Relaxed structures from a DFT study of BCl3 adsorbed on Rh(211)

They can include metastable forms and reference structures, such as a clean host or a free molecule. Learned potentials proposed many of the starting structures, and made any amorphous part.

A slab (BCl3Rh72), relaxed in rev-vdW-DF2 with the first 36 atoms held:
76
Lattice="10.4379 0 0 -2.0876 10.227 0 0 0 25" pbc="T T F"
Rh 9.394 0.852 6
Rh 7.307 2.557 6
Rh 5.219 4.261 6
Rh 3.131 5.966 6
Rh 1.044 7.67 6
Rh -1.044 9.375 6
Rh 3.479 0 6.778
Rh 1.392 1.704 6.778
Rh -0.696 3.409 6.778
Rh 7.654 5.114 6.778
Rh 5.567 6.818 6.778
Rh 3.479 8.523 6.778
Rh 5.915 0.852 7.556
Rh 3.827 2.557 7.556
Rh 1.74 4.261 7.556
Rh -0.348 5.966 7.556
Rh 8.002 7.67 7.556
Rh 5.915 9.375 7.556
Rh 0 0 8.334
Rh 8.35 1.704 8.334
Rh 6.263 3.409 8.334
Rh 4.175 5.114 8.334
Rh 2.088 6.818 8.334
Rh 0 8.523 8.334
Rh 2.436 0.852 9.112
Rh 0.348 2.557 9.112
Rh 8.698 4.261 9.112
Rh 6.611 5.966 9.112
Rh 4.523 7.67 9.112
Rh 2.436 9.375 9.112
Rh 6.959 0 9.89
Rh 4.871 1.704 9.89
Rh 2.783 3.409 9.89
Rh 0.696 5.114 9.89
Rh -1.392 6.818 9.89
Rh 6.959 8.523 9.89
Rh 9.383 0.838 10.655
Rh 7.294 2.542 10.651
Rh 5.206 4.25 10.652
Rh 3.121 5.953 10.655
Rh 1.036 7.655 10.652
Rh -1.056 9.36 10.651
Rh 1.375 1.683 11.393
Rh 9.724 3.388 11.393
Rh 7.631 5.095 11.392
Rh 5.537 6.805 11.419
Rh 3.473 8.491 11.419
Rh 1.379 10.201 11.392
Rh 5.926 0.838 12.183
Rh 3.835 2.549 12.178
Rh 1.738 4.259 12.172
Rh -0.357 5.971 12.178
Rh 7.986 7.677 12.183
Rh 5.917 9.377 12.226
Rh 0.005 0.012 13.022
Rh 8.361 1.712 13.022
Rh 6.272 3.405 13.031
Rh 4.175 5.099 13.03
Rh 2.073 6.815 13.03
Rh -0.005 8.531 13.031
Rh 2.426 0.847 13.689
Rh 0.346 2.554 13.694
Rh 8.695 4.25 13.689
Rh 6.619 5.936 13.684
Rh 4.49 7.63 13.745
Rh 2.405 9.377 13.684
Rh 4.82 1.68 14.404
Rh 2.747 3.371 14.411
Rh 0.667 5.07 14.411
Rh 9.033 6.763 14.404
Rh 6.929 0.015 14.488
Rh 6.98 8.496 14.489
B 5.494 8.848 16.107
Cl 4.316 7.411 16.249
Cl 6.879 0.196 16.9
Cl 7.178 8.466 16.899

A slab (BCl3Rh72), relaxed in rev-vdW-DF2 with the first 36 atoms held:
76
Lattice="10.4379 0 0 -2.0876 10.227 0 0 0 25" pbc="T T F"
Rh 9.394 0.852 6
Rh 7.307 2.557 6
Rh 5.219 4.261 6
Rh 3.131 5.966 6
Rh 1.044 7.67 6
Rh -1.044 9.375 6
Rh 3.479 0 6.778
Rh 1.392 1.704 6.778
Rh -0.696 3.409 6.778
Rh 7.654 5.114 6.778
Rh 5.567 6.818 6.778
Rh 3.479 8.523 6.778
Rh 5.915 0.852 7.556
Rh 3.827 2.557 7.556
Rh 1.74 4.261 7.556
Rh -0.348 5.966 7.556
Rh 8.002 7.67 7.556
Rh 5.915 9.375 7.556
Rh 0 0 8.334
Rh 8.35 1.704 8.334
Rh 6.263 3.409 8.334
Rh 4.175 5.114 8.334
Rh 2.088 6.818 8.334
Rh 0 8.523 8.334
Rh 2.436 0.852 9.112
Rh 0.348 2.557 9.112
Rh 8.698 4.261 9.112
Rh 6.611 5.966 9.112
Rh 4.523 7.67 9.112
Rh 2.436 9.375 9.112
Rh 6.959 0 9.89
Rh 4.871 1.704 9.89
Rh 2.783 3.409 9.89
Rh 0.696 5.114 9.89
Rh -1.392 6.818 9.89
Rh 6.959 8.523 9.89
Rh 3.122 5.951 10.645
Rh 1.03 7.653 10.646
Rh -1.056 9.363 10.645
Rh 9.379 0.841 10.653
Rh 7.293 2.54 10.659
Rh 5.211 4.244 10.653
Rh 1.369 1.685 11.395
Rh 9.721 3.387 11.401
Rh 7.638 5.088 11.401
Rh 5.553 6.792 11.395
Rh 3.461 8.502 11.399
Rh 1.375 10.204 11.399
Rh 5.899 0.832 12.188
Rh 3.819 2.56 12.181
Rh 1.729 4.268 12.188
Rh -0.354 5.955 12.221
Rh 8.012 7.66 12.19
Rh 5.92 9.368 12.181
Rh 10.437 -0.001 13.029
Rh 8.347 1.705 13.047
Rh 6.264 3.406 13.047
Rh 4.176 5.112 13.029
Rh 2.103 6.813 12.984
Rh -0.007 8.536 12.985
Rh 2.426 0.848 13.687
Rh 0.339 2.535 13.692
Rh 8.692 4.253 13.698
Rh 6.592 5.952 13.692
Rh 4.522 7.66 13.687
Rh 2.407 9.339 13.746
Rh 4.839 1.667 14.415
Rh 2.761 3.356 14.408
Rh 6.911 8.488 14.408
Rh 4.841 10.188 14.415
Rh 0.716 5.148 14.478
Rh -1.368 6.846 14.476
B 0.354 6.779 15.975
Cl 1.52 8.216 16.097
Cl 1.098 5.242 16.848
Cl -1.293 7.189 16.852

A slab (BCl3Rh72), relaxed in rev-vdW-DF2 with the first 36 atoms held:
76
Lattice="10.4379 0 0 -2.0876 10.227 0 0 0 25" pbc="T T F"
Rh 9.394 0.852 6
Rh 7.307 2.557 6
Rh 5.219 4.261 6
Rh 3.131 5.966 6
Rh 1.044 7.67 6
Rh -1.044 9.375 6
Rh 3.479 0 6.778
Rh 1.392 1.704 6.778
Rh -0.696 3.409 6.778
Rh 7.654 5.114 6.778
Rh 5.567 6.818 6.778
Rh 3.479 8.523 6.778
Rh 5.915 0.852 7.556
Rh 3.827 2.557 7.556
Rh 1.74 4.261 7.556
Rh -0.348 5.966 7.556
Rh 8.002 7.67 7.556
Rh 5.915 9.375 7.556
Rh 0 0 8.334
Rh 8.35 1.704 8.334
Rh 6.263 3.409 8.334
Rh 4.175 5.114 8.334
Rh 2.088 6.818 8.334
Rh 0 8.523 8.334
Rh 2.436 0.852 9.112
Rh 0.348 2.557 9.112
Rh 8.698 4.261 9.112
Rh 6.611 5.966 9.112
Rh 4.523 7.67 9.112
Rh 2.436 9.375 9.112
Rh 6.959 0 9.89
Rh 4.871 1.704 9.89
Rh 2.783 3.409 9.89
Rh 0.696 5.114 9.89
Rh -1.392 6.818 9.89
Rh 6.959 8.523 9.89
Rh 3.122 5.951 10.645
Rh 1.03 7.653 10.646
Rh -1.056 9.363 10.645
Rh 9.378 0.841 10.653
Rh 7.293 2.541 10.659
Rh 5.211 4.244 10.653
Rh 1.369 1.685 11.395
Rh 9.721 3.388 11.401
Rh 7.638 5.089 11.401
Rh 5.552 6.792 11.395
Rh 3.46 8.502 11.399
Rh 1.375 10.205 11.399
Rh 5.898 0.832 12.188
Rh 3.819 2.56 12.181
Rh 1.728 4.269 12.19
Rh -0.356 5.957 12.221
Rh 8.011 7.661 12.188
Rh 5.92 9.368 12.181
Rh 10.436 0.001 13.029
Rh 8.347 1.706 13.047
Rh 6.264 3.406 13.047
Rh 4.175 5.112 13.028
Rh 2.103 6.814 12.984
Rh -0.008 8.537 12.983
Rh 2.425 0.849 13.687
Rh 0.339 2.536 13.692
Rh 8.691 4.253 13.698
Rh 6.592 5.952 13.693
Rh 4.522 7.66 13.687
Rh 2.406 9.339 13.747
Rh 4.839 1.667 14.416
Rh 2.76 3.356 14.408
Rh 6.911 8.489 14.408
Rh 4.841 10.188 14.415
Rh 0.719 5.144 14.476
Rh -1.362 6.846 14.478
B 0.323 6.814 15.971
Cl 1.498 8.245 16.09
Cl -1.327 7.237 16.848
Cl 1.058 5.283 16.85

A slab (BCl3Rh72), relaxed in rev-vdW-DF2 with the first 36 atoms held:
76
Lattice="10.4379 0 0 -2.0876 10.227 0 0 0 25" pbc="T T F"
Rh 9.394 0.852 6
Rh 7.307 2.557 6
Rh 5.219 4.261 6
Rh 3.131 5.966 6
Rh 1.044 7.67 6
Rh -1.044 9.375 6
Rh 3.479 0 6.778
Rh 1.392 1.704 6.778
Rh -0.696 3.409 6.778
Rh 7.654 5.114 6.778
Rh 5.567 6.818 6.778
Rh 3.479 8.523 6.778
Rh 5.915 0.852 7.556
Rh 3.827 2.557 7.556
Rh 1.74 4.261 7.556
Rh -0.348 5.966 7.556
Rh 8.002 7.67 7.556
Rh 5.915 9.375 7.556
Rh 0 0 8.334
Rh 8.35 1.704 8.334
Rh 6.263 3.409 8.334
Rh 4.175 5.114 8.334
Rh 2.088 6.818 8.334
Rh 0 8.523 8.334
Rh 2.436 0.852 9.112
Rh 0.348 2.557 9.112
Rh 8.698 4.261 9.112
Rh 6.611 5.966 9.112
Rh 4.523 7.67 9.112
Rh 2.436 9.375 9.112
Rh 6.959 0 9.89
Rh 4.871 1.704 9.89
Rh 2.783 3.409 9.89
Rh 0.696 5.114 9.89
Rh -1.392 6.818 9.89
Rh 6.959 8.523 9.89
Rh 7.3 2.545 10.646
Rh 5.207 4.252 10.648
Rh 3.124 5.952 10.648
Rh 1.034 7.661 10.646
Rh 9.389 0.833 10.663
Rh -1.062 9.366 10.663
Rh 1.358 1.664 11.443
Rh 9.731 3.378 11.397
Rh 7.634 5.093 11.389
Rh 5.547 6.794 11.393
Rh 3.463 8.499 11.389
Rh 1.364 10.21 11.397
Rh 5.923 0.845 12.166
Rh 3.815 2.546 12.179
Rh 1.732 4.247 12.179
Rh -0.357 5.972 12.166
Rh 7.992 7.685 12.193
Rh 5.931 9.367 12.193
Rh 8.342 1.706 13.004
Rh 6.261 3.403 13.028
Rh 4.172 5.11 13.027
Rh 2.082 6.815 13.028
Rh 0.003 8.514 13.004
Rh 0.001 0.001 13.321
Rh 8.675 4.266 13.675
Rh 6.593 5.928 13.685
Rh 4.49 7.646 13.685
Rh 2.445 9.352 13.674
Rh 2.484 0.838 13.761
Rh 0.324 2.601 13.761
Rh 4.887 1.686 14.407
Rh 2.794 3.422 14.415
Rh 0.674 5.125 14.407
Rh 9.015 6.755 14.406
Rh 4.816 10.183 14.406
Rh 6.868 8.412 14.456
B 0.186 0.227 15.424
Cl 1.986 0.032 16.009
Cl -0.367 1.95 16.009
Cl 7.539 9.23 16.562

A slab (BCl3Rh72), relaxed in rev-vdW-DF2 with the first 36 atoms held:
76
Lattice="10.4379 0 0 -2.0876 10.227 0 0 0 25" pbc="T T F"
Rh 9.394 0.852 6
Rh 7.307 2.557 6
Rh 5.219 4.261 6
Rh 3.131 5.966 6
Rh 1.044 7.67 6
Rh -1.044 9.375 6
Rh 3.479 0 6.778
Rh 1.392 1.704 6.778
Rh -0.696 3.409 6.778
Rh 7.654 5.114 6.778
Rh 5.567 6.818 6.778
Rh 3.479 8.523 6.778
Rh 5.915 0.852 7.556
Rh 3.827 2.557 7.556
Rh 1.74 4.261 7.556
Rh -0.348 5.966 7.556
Rh 8.002 7.67 7.556
Rh 5.915 9.375 7.556
Rh 0 0 8.334
Rh 8.35 1.704 8.334
Rh 6.263 3.409 8.334
Rh 4.175 5.114 8.334
Rh 2.088 6.818 8.334
Rh 0 8.523 8.334
Rh 2.436 0.852 9.112
Rh 0.348 2.557 9.112
Rh 8.698 4.261 9.112
Rh 6.611 5.966 9.112
Rh 4.523 7.67 9.112
Rh 2.436 9.375 9.112
Rh 6.959 0 9.89
Rh 4.871 1.704 9.89
Rh 2.783 3.409 9.89
Rh 0.696 5.114 9.89
Rh -1.392 6.818 9.89
Rh 6.959 8.523 9.89
Rh 9.38 0.835 10.646
Rh 7.294 2.545 10.645
Rh -1.053 9.36 10.645
Rh 5.203 4.25 10.653
Rh 3.118 5.949 10.659
Rh 1.036 7.653 10.653
Rh 1.373 1.684 11.399
Rh 9.726 3.386 11.399
Rh 7.632 5.094 11.395
Rh 5.546 6.797 11.401
Rh 3.463 8.498 11.401
Rh 1.377 10.201 11.395
Rh 5.924 0.843 12.189
Rh 3.832 2.55 12.181
Rh 1.723 4.24 12.189
Rh -0.356 5.969 12.181
Rh 7.992 7.677 12.189
Rh 5.908 9.365 12.221
Rh 8.343 1.719 12.984
Rh 6.261 3.409 13.029
Rh 4.172 5.114 13.047
Rh 2.089 6.815 13.047
Rh 0.001 8.521 13.028
Rh -2.072 10.223 12.983
Rh 2.434 0.842 13.687
Rh 0.319 2.521 13.747
Rh 8.688 4.258 13.687
Rh 6.601 5.945 13.693
Rh 4.517 7.662 13.698
Rh 2.417 9.361 13.692
Rh 4.824 1.671 14.408
Rh 2.753 3.37 14.415
Rh 0.664 5.076 14.416
Rh 9.023 6.765 14.408
Rh 6.985 0.029 14.477
Rh 6.981 8.556 14.478
B 6.605 10.208 15.97
Cl 9.863 1.417 16.088
Cl 7.046 0.399 16.85
Cl 7.348 8.678 16.849
